Relaxed structures: Pm-3m ScPd3(111) on Fddd TiSi2(010)

3 cells of ScPd3(111) on 4 of TiSi2(010), with [11-2] along [100]; the film is strained by +1.1% and −1.6% in the plane and +0.4% along its normal. The learned potential PET-MAD placed the film on the substrate, for up to three pairs of terminations. DFT then relaxed up to 6 Å on each side of the interface, with the rest of the substrate held and the rest of the film rigid, and the same atoms of each slab alone.

The interface (54 Pd, 18 Sc, 48 Si and 24 Ti atoms), relaxed in r2SCAN+rVV10:
144
Lattice="9.5545 0 0 4.7772 8.5082 0 0 0 38.4" pbc="T T F"
Si 3.573 2.115 6.961
Si 8.35 2.115 6.961
Si 5.962 6.37 6.961
Si 10.739 6.37 6.961
Ti 2.394 4.252 7.494
Ti 7.171 4.252 7.494
Ti 4.782 8.506 7.494
Ti 9.56 8.506 7.494
Si 5.971 2.13 8.236
Si 10.749 2.13 8.236
Si 8.36 6.384 8.236
Si 13.137 6.384 8.236
Si 2.391 0.001 8.64
Si 7.168 0.001 8.64
Si 4.779 4.255 8.64
Si 9.556 4.255 8.64
Ti 3.581 2.128 9.568
Ti 8.358 2.128 9.568
Ti 5.969 6.383 9.568
Ti 10.746 6.383 9.568
Si 4.777 0.001 10.251
Si 9.554 0.001 10.251
Si 7.165 4.255 10.251
Si 11.942 4.255 10.251
Si 5.968 2.126 10.808
Si 10.745 2.126 10.808
Si 8.357 6.38 10.808
Si 13.134 6.38 10.808
Ti 2.389 0.001 11.541
Ti 7.166 0.001 11.541
Ti 4.778 4.255 11.541
Ti 9.555 4.255 11.541
Si 3.583 2.127 12.266
Si 8.36 2.127 12.266
Si 5.971 6.381 12.266
Si 10.749 6.381 12.266
Si 0 0 12.887
Si 4.777 0 12.887
Si 2.389 4.254 12.887
Si 7.166 4.254 12.887
Ti 13.134 6.382 13.636
Ti 1.196 2.127 13.662
Ti 5.981 2.122 13.651
Ti 8.36 6.382 13.665
Si 4.777 4.245 14.262
Si 9.549 4.254 14.324
Si 7.165 8.506 14.319
Si 11.949 8.505 14.345
Si 3.581 2.115 14.925
Si 5.964 6.383 14.896
Si 10.746 6.389 14.943
Si 8.374 2.118 14.951
Ti 11.928 4.258 15.63
Ti 7.17 4.257 15.673
Ti 4.79 8.502 15.694
Ti 9.553 8.507 15.67
Si 6.029 2.068 16.37
Si 8.373 6.375 16.417
Si 13.096 6.42 16.392
Si 1.221 2.14 16.46
Si 4.654 4.312 16.76
Si 2.368 0.009 16.991
Si 9.504 4.237 17.083
Si 11.932 8.487 17.081
Ti 5.947 6.305 17.58
Ti 3.702 2.137 17.658
Ti 8.377 2.098 17.725
Ti 10.759 6.338 17.71
Si 6.463 3.777 18.189
Si 11.868 4.145 18.207
Si 9.292 8.301 18.265
Si 4.908 8.477 18.314
Pd 9.632 4.089 19.621
Pd 7.161 8.358 19.567
Pd 4.722 4.12 19.78
Pd 4.757 1.308 20.1
Pd 7.195 2.705 20.125
Pd 11.989 5.58 20.092
Pd 4.79 6.896 20.064
Pd 9.587 6.957 20.147
Sc 11.945 8.378 20.113
Pd 9.522 1.352 20.161
Sc 7.283 5.553 20.276
Sc 2.349 2.612 20.382
Pd 5.571 5.498 22.33
Pd 3.184 1.217 22.391
Pd 7.943 1.274 22.392
Pd 10.33 2.699 22.416
Pd 3.215 4.111 22.374
Pd 7.998 4.107 22.357
Sc 10.373 5.511 22.44
Pd 7.96 6.956 22.384
Pd 12.745 6.954 22.371
Sc 5.577 8.325 22.416
Pd 10.369 8.369 22.389
Sc 5.558 2.711 22.454
Pd 1.582 1.259 24.68
Pd 6.36 1.259 24.68
Pd 3.971 2.678 24.68
Sc 8.748 2.678 24.68
Pd 6.36 4.096 24.68
Pd 11.137 4.096 24.68
Sc 3.971 5.513 24.68
Pd 8.748 5.513 24.68
Pd 6.36 6.931 24.68
Pd 11.137 6.931 24.68
Sc 8.748 8.35 24.68
Pd 13.525 8.35 24.68
Pd 4.767 1.259 26.979
Pd 9.544 1.259 26.979
Sc 2.379 2.678 26.979
Pd 7.156 2.678 26.979
Pd 4.767 4.096 26.979
Pd 9.544 4.096 26.979
Sc 7.156 5.513 26.979
Pd 11.933 5.513 26.979
Pd 4.767 6.931 26.979
Pd 9.544 6.931 26.979
Pd 7.156 8.35 26.979
Sc 11.933 8.35 26.979
Pd 3.153 1.26 29.26
Pd 7.929 1.261 29.26
Sc 5.539 2.677 29.288
Pd 10.324 2.678 29.262
Pd 3.152 4.097 29.26
Pd 7.93 4.096 29.26
Pd 5.546 5.514 29.262
Sc 10.316 5.513 29.288
Pd 7.929 6.933 29.26
Pd 12.707 6.932 29.26
Sc 5.539 8.349 29.288
Pd 10.324 8.351 29.262
Pd 1.537 1.235 31.525
Pd 6.315 1.279 31.527
Pd 3.949 2.678 31.523
Sc 8.718 2.679 31.458
Pd 6.315 4.071 31.525
Pd 11.092 4.115 31.527
Sc 3.94 5.515 31.458
Pd 8.726 5.514 31.523
Pd 11.092 6.907 31.525
Pd 6.315 6.951 31.527
Sc 8.718 8.351 31.458
Pd 13.503 8.35 31.523

The strained slab of Pm-3m ScPd3(111) alone (54 Pd and 18 Sc atoms), relaxed in r2SCAN+rVV10:
72
Lattice="9.5545 0 0 4.7772 8.5082 0 0 0 25.6" pbc="T T F"
Pd 4.821 1.282 7.095
Pd 9.598 1.265 7.095
Pd 7.202 2.691 7.104
Pd 4.821 4.101 7.095
Pd 9.599 4.118 7.095
Pd 11.98 5.527 7.104
Pd 9.598 6.937 7.095
Pd 4.822 6.954 7.095
Pd 7.202 8.363 7.104
Sc 2.425 2.692 7.18
Sc 7.202 5.528 7.18
Sc 11.979 8.364 7.18
Sc 5.596 2.689 9.345
Sc 10.373 5.525 9.345
Sc 5.596 8.361 9.345
Pd 3.205 1.272 9.363
Pd 7.982 1.267 9.364
Pd 10.37 2.688 9.361
Pd 3.205 4.103 9.364
Pd 7.983 4.108 9.363
Pd 5.593 5.524 9.361
Pd 7.982 6.939 9.364
Pd 12.76 6.944 9.363
Pd 10.37 8.36 9.361
Pd 1.591 1.264 11.65
Pd 6.368 1.264 11.65
Pd 3.98 2.682 11.65
Sc 8.757 2.682 11.65
Pd 6.368 4.1 11.65
Pd 11.146 4.1 11.65
Sc 3.98 5.518 11.65
Pd 8.757 5.518 11.65
Pd 6.369 6.936 11.65
Pd 11.146 6.936 11.65
Sc 8.757 8.354 11.65
Pd 13.534 8.354 11.65
Pd 4.776 1.264 13.949
Pd 9.553 1.264 13.949
Sc 2.388 2.682 13.949
Pd 7.165 2.682 13.949
Pd 4.776 4.1 13.949
Pd 9.553 4.1 13.949
Sc 7.165 5.518 13.949
Pd 11.942 5.518 13.949
Pd 4.776 6.936 13.949
Pd 9.553 6.936 13.949
Pd 7.165 8.354 13.949
Sc 11.942 8.354 13.949
Pd 3.162 1.265 16.23
Pd 7.938 1.266 16.23
Pd 10.333 2.683 16.232
Pd 3.161 4.102 16.23
Pd 7.939 4.101 16.23
Pd 5.555 5.519 16.232
Pd 7.938 6.938 16.23
Pd 12.716 6.937 16.23
Pd 10.333 8.355 16.232
Sc 5.548 2.682 16.258
Sc 10.325 5.518 16.258
Sc 5.548 8.354 16.258
Sc 8.726 2.684 18.428
Sc 3.949 5.52 18.428
Sc 8.726 8.356 18.428
Pd 1.546 1.24 18.495
Pd 6.324 1.284 18.497
Pd 3.958 2.683 18.493
Pd 6.324 4.076 18.495
Pd 11.101 4.12 18.497
Pd 8.735 5.519 18.493
Pd 11.101 6.912 18.495
Pd 6.324 6.956 18.497
Pd 13.512 8.355 18.493
